Relaxed structures: Pnma SrSnO3(010) on C2/m Al2O3(100)

1 cell of SrSnO3(010) on 2 of Al2O3(100), with [001] along [001]; the film is strained by +1.5% and −1.9% in the plane and +0.4% along its normal. The learned potential PET-MAD placed the film on the substrate, for up to three pairs of terminations. DFT then relaxed up to 6 Å on each side of the interface, with the rest of the substrate held and the rest of the film rigid, and the same atoms of each slab alone.

The interface (32 Al, 78 O, 10 Sn and 10 Sr atoms), relaxed in r2SCAN+rVV10:
130
Lattice="0 5.6097 0 -5.8057 0 0 0 0 56" pbc="T T F"
O -4.354 1.139 7.301
O -1.451 1.139 7.301
O -4.355 4.311 7.326
O -1.452 4.311 7.326
Al -2.902 5.534 7.56
Al 0 5.534 7.56
Al -4.354 2.719 8.14
Al -1.451 2.719 8.14
O -5.805 2.703 9.155
O -2.902 2.703 9.155
O -5.805 5.559 9.379
O -2.902 5.559 9.379
Al -4.354 5.522 10.345
Al -1.451 5.522 10.345
Al -5.805 2.798 11.036
Al -2.902 2.798 11.036
O -4.354 3.965 11.129
O -1.451 3.965 11.129
O -4.353 1.454 11.235
O -1.451 1.454 11.235
O -2.903 2.636 12.982
O 0 2.636 12.982
O -2.903 0.106 13.111
O 0 0.106 13.111
Al -4.354 1.284 13.152
Al -1.451 1.284 13.152
Al -2.903 4.162 13.921
Al 0 4.162 13.921
O -4.354 4.113 14.902
O -1.451 4.113 14.902
O -4.354 1.406 15.011
O -1.451 1.406 15.011
Al -2.903 1.357 15.993
Al 0 1.357 15.993
Al -4.354 4.235 16.761
Al -1.451 4.235 16.761
O -2.903 5.413 16.803
O 0 5.413 16.803
O -2.903 2.883 16.931
O 0 2.883 16.931
O -4.354 4.061 18.684
O -1.451 4.061 18.684
O -4.354 1.531 18.812
O -1.451 1.531 18.812
Al -2.903 2.709 18.854
Al 0 2.709 18.854
Al -4.354 5.587 19.622
Al -1.451 5.587 19.622
O -2.903 5.538 20.604
O 0 5.538 20.604
O -2.903 2.831 20.713
O 0 2.831 20.713
Al -4.354 2.782 21.695
Al -1.451 2.782 21.695
Al -2.903 0.05 22.463
Al 0 0.05 22.463
O -4.354 1.228 22.505
O -1.451 1.228 22.505
O -4.354 4.308 22.633
O -1.451 4.308 22.633
O -2.903 5.481 24.395
O 0 5.488 24.395
O -2.903 2.942 24.509
O 0 2.948 24.514
Al -4.353 4.123 24.552
Al -1.452 4.123 24.552
Al -2.904 1.396 25.347
Al -0.001 1.404 25.351
O -4.354 1.371 26.334
O -1.453 1.374 26.334
O -4.354 4.233 26.408
O -1.452 4.23 26.408
Al 0 4.114 27.372
Al -2.903 4.303 27.379
O -2.9 0.215 28.205
Al -4.356 1.389 28.234
Al -1.454 1.403 28.234
O -5.803 2.579 28.174
O -0.005 0 28.389
O -2.909 2.798 28.376
O -4.351 1.38 30.132
O -1.442 1.434 30.131
Sn -2.929 2.841 30.52
Sn -0.026 5.575 30.523
O -4.412 4.168 30.863
O -1.511 4.25 30.863
O -5.734 0.404 32.503
O -2.828 2.401 32.502
Sr -0.119 2.851 32.48
Sr -3.022 5.563 32.483
O -4.524 4.014 34.223
O -1.622 4.401 34.228
Sn -5.781 0.001 34.52
Sn -2.878 2.803 34.52
O -4.136 1.203 34.803
O -1.234 1.601 34.807
Sr -2.697 0.043 36.537
Sr -5.593 2.756 36.537
O -2.979 3.17 36.537
O -0.059 5.247 36.537
O -4.127 1.194 38.286
O -1.227 1.608 38.28
Sn -5.784 0 38.566
Sn -2.881 2.804 38.566
O -1.635 4.415 38.844
O -4.535 4.001 38.85
O -5.705 0.363 40.594
O -2.785 2.438 40.594
Sr -0.17 2.855 40.594
Sr -3.066 5.564 40.593
O -4.537 3.999 42.338
O -1.636 4.415 42.344
Sn -5.784 0 42.622
Sn -2.882 2.804 42.622
O -4.127 1.193 42.9
O -1.227 1.61 42.908
Sr -2.678 0.041 44.623
Sr -5.581 2.763 44.624
O -2.981 3.159 44.649
O -0.074 5.253 44.649
O -4.083 1.14 46.403
O -1.181 1.66 46.404
Sn -2.894 2.811 46.682
Sn -5.796 5.6 46.683
O -4.602 3.94 46.9
O -1.699 4.471 46.901
Sr -3.118 0.056 48.533
Sr -0.217 2.746 48.534
O -5.684 0.272 48.7
O -2.782 2.528 48.701

The strained slab of Pnma SrSnO3(010) alone (30 O, 10 Sn and 10 Sr atoms), relaxed in r2SCAN+rVV10:
50
Lattice="0 5.6097 0 -5.8057 0 0 0 0 32" pbc="T T F"
O -4.136 1.181 6.777
O -1.233 1.628 6.774
Sn -0.009 0.052 7.034
Sn -2.911 2.757 7.034
O -4.483 4.075 7.232
O -1.58 4.343 7.232
O -5.723 0.345 9.029
O -2.816 2.464 9.029
Sr -0.154 2.861 8.964
Sr -3.057 5.557 8.966
O -4.546 3.997 10.753
O -1.644 4.421 10.758
Sn -2.884 2.81 11.05
Sn -5.787 5.608 11.049
O -4.128 1.194 11.317
O -1.226 1.615 11.322
Sr -2.701 0.046 13.065
Sr -5.597 2.759 13.066
O -2.982 3.173 13.066
O -0.062 5.249 13.065
O -4.13 1.196 14.814
O -1.231 1.611 14.808
Sn -5.788 0.003 15.094
Sn -2.885 2.806 15.094
O -4.538 4.003 15.379
O -1.638 4.417 15.373
O -5.708 0.366 17.122
O -2.789 2.441 17.122
Sr -0.173 2.858 17.122
Sr -3.069 5.567 17.122
O -4.54 4.002 18.866
O -1.639 4.418 18.872
Sn -5.787 0.003 19.15
Sn -2.885 2.807 19.151
O -4.13 1.196 19.428
O -1.23 1.612 19.436
Sr -2.681 0.044 21.151
Sr -5.584 2.766 21.153
O -2.984 3.162 21.177
O -0.078 5.256 21.177
O -4.087 1.143 22.931
O -1.185 1.663 22.932
Sn -2.897 2.813 23.21
Sn -5.8 5.603 23.211
O -4.605 3.943 23.428
O -1.702 4.474 23.429
Sr -3.122 0.058 25.062
Sr -0.221 2.749 25.062
O -5.687 0.275 25.229
O -2.785 2.531 25.229

The interface (32 Al, 78 O, 10 Sn and 10 Sr atoms), relaxed in r2SCAN+rVV10:
130
Lattice="0 5.6097 0 -5.8057 0 0 0 0 56" pbc="T T F"
O -4.354 1.139 7.14
O -1.451 1.139 7.14
O -4.355 4.311 7.165
O -1.452 4.311 7.165
Al -2.902 5.534 7.398
Al 0 5.534 7.398
Al -4.354 2.719 7.978
Al -1.451 2.719 7.978
O -5.805 2.703 8.993
O -2.902 2.703 8.993
O -5.805 5.559 9.217
O -2.902 5.559 9.217
Al -4.354 5.522 10.184
Al -1.451 5.522 10.184
Al -5.805 2.798 10.875
Al -2.902 2.798 10.875
O -4.354 3.965 10.968
O -1.451 3.965 10.968
O -4.353 1.454 11.073
O -1.451 1.454 11.073
O -2.903 2.636 12.821
O 0 2.636 12.821
O -2.903 0.106 12.949
O 0 0.106 12.949
Al -4.354 1.284 12.991
Al -1.451 1.284 12.991
Al -2.903 4.162 13.759
Al 0 4.162 13.759
O -4.354 4.113 14.741
O -1.451 4.113 14.741
O -4.354 1.406 14.85
O -1.451 1.406 14.85
Al -2.903 1.357 15.831
Al 0 1.357 15.831
Al -4.354 4.235 16.599
Al -1.451 4.235 16.599
O -2.903 5.413 16.641
O 0 5.413 16.641
O -2.903 2.883 16.77
O 0 2.883 16.77
O -4.354 4.061 18.523
O -1.451 4.061 18.523
O -4.354 1.531 18.651
O -1.451 1.531 18.651
Al -2.903 2.709 18.693
Al 0 2.709 18.693
Al -4.354 5.587 19.461
Al -1.451 5.587 19.461
O -2.903 5.538 20.443
O 0 5.538 20.443
O -2.903 2.831 20.551
O 0 2.831 20.551
Al -4.354 2.782 21.533
Al -1.451 2.782 21.533
Al -2.903 0.05 22.301
Al 0 0.05 22.301
O -4.354 1.228 22.343
O -1.451 1.228 22.343
O -4.354 4.308 22.471
O -1.451 4.308 22.471
O -2.893 5.485 24.229
O -0.009 5.486 24.227
O -0.009 2.966 24.349
O -2.893 2.976 24.359
Al -4.359 4.135 24.403
Al -1.446 4.147 24.418
Al -2.852 1.413 25.14
Al -0.051 1.411 25.15
O -4.351 1.367 26.034
O -1.456 1.366 26.182
O -4.369 4.248 26.278
O -1.433 4.251 26.314
Al -5.788 4.223 27.322
Al -2.915 4.23 27.25
Al -4.345 1.431 27.774
O -5.774 2.632 28.137
O -2.93 2.667 28.127
O -2.951 0.144 28.212
O -5.756 0.167 28.232
Al -1.467 1.407 28.325
O -1.522 1.493 30.246
O -4.423 3.733 30.499
Sr -1.96 4.05 30.465
Sr -4.779 1.262 30.645
O -3.33 0.091 32.224
O -0.466 5.208 32.173
Sn -1.658 1.229 32.416
Sn -4.568 4.039 32.434
O -5.786 2.372 32.715
O -2.839 2.862 32.69
O -4.646 4.379 34.45
O -1.739 0.869 34.466
Sr -4.345 1.267 34.489
Sr -1.457 3.991 34.466
O -5.797 2.42 36.202
O -2.897 2.834 36.196
Sn -1.648 1.226 36.481
Sn -4.551 4.029 36.482
O -3.305 0.031 36.76
O -0.399 5.226 36.767
Sr -4.735 1.18 38.509
O -1.569 1.589 38.51
O -4.455 3.664 38.51
Sr -1.84 4.081 38.51
O -3.306 0.031 40.26
O -0.401 5.225 40.254
Sn -1.648 1.226 40.538
Sn -4.551 4.03 40.538
O -5.796 2.419 40.816
O -2.896 2.835 40.824
O -1.728 0.863 42.566
Sr -4.367 1.269 42.566
Sr -1.458 3.982 42.567
O -4.649 4.396 42.566
O -5.797 2.42 44.315
O -2.897 2.834 44.309
Sn -1.648 1.221 44.586
Sn -4.551 4.033 44.586
O -3.315 0.038 44.873
O -0.411 5.218 44.877
O -1.578 1.57 46.604
O -4.477 3.685 46.604
Sr -4.723 1.174 46.67
Sr -1.825 4.084 46.672
O -0.348 5.293 48.4
O -3.249 5.573 48.4
Sn -1.673 1.274 48.606
Sn -4.576 3.982 48.606
O -5.794 2.397 48.859
O -2.893 2.858 48.862

The strained slab of Pnma SrSnO3(010) alone (30 O, 10 Sn and 10 Sr atoms), relaxed in r2SCAN+rVV10:
50
Lattice="0 5.6097 0 -5.8057 0 0 0 0 32" pbc="T T F"
O -1.544 1.506 6.772
O -4.447 3.756 6.772
Sr -4.794 1.289 6.939
Sr -1.891 3.973 6.939
O -3.374 0.094 8.574
O -0.471 5.168 8.573
Sn -1.665 1.22 8.787
Sn -4.568 4.042 8.787
O -5.759 2.374 9.067
O -2.857 2.888 9.067
O -1.744 0.876 10.825
Sr -4.353 1.27 10.846
Sr -1.45 3.992 10.845
O -4.65 4.386 10.825
O -5.8 2.424 12.569
O -2.9 2.838 12.563
Sn -1.652 1.23 12.849
Sn -4.554 4.033 12.849
O -3.308 0.035 13.127
O -0.402 5.231 13.134
Sr -4.739 1.184 14.877
O -1.572 1.593 14.877
O -4.458 3.668 14.877
Sr -1.843 4.085 14.877
O -3.309 0.035 16.627
O -0.404 5.229 16.621
Sn -1.651 1.23 16.905
Sn -4.555 4.034 16.905
O -5.8 2.423 17.183
O -2.9 2.839 17.191
O -1.732 0.867 18.933
Sr -4.37 1.273 18.933
Sr -1.461 3.986 18.934
O -4.652 4.4 18.934
O -5.8 2.424 20.683
O -2.9 2.838 20.677
Sn -1.651 1.225 20.953
Sn -4.554 4.037 20.953
O -3.318 0.042 21.24
O -0.414 5.222 21.244
Sr -4.726 1.178 23.037
O -1.581 1.574 22.971
O -4.48 3.689 22.971
Sr -1.828 4.088 23.039
O -0.352 5.296 24.767
O -3.252 5.577 24.768
Sn -1.676 1.278 24.974
Sn -4.579 3.986 24.974
O -5.798 2.401 25.227
O -2.896 2.862 25.23
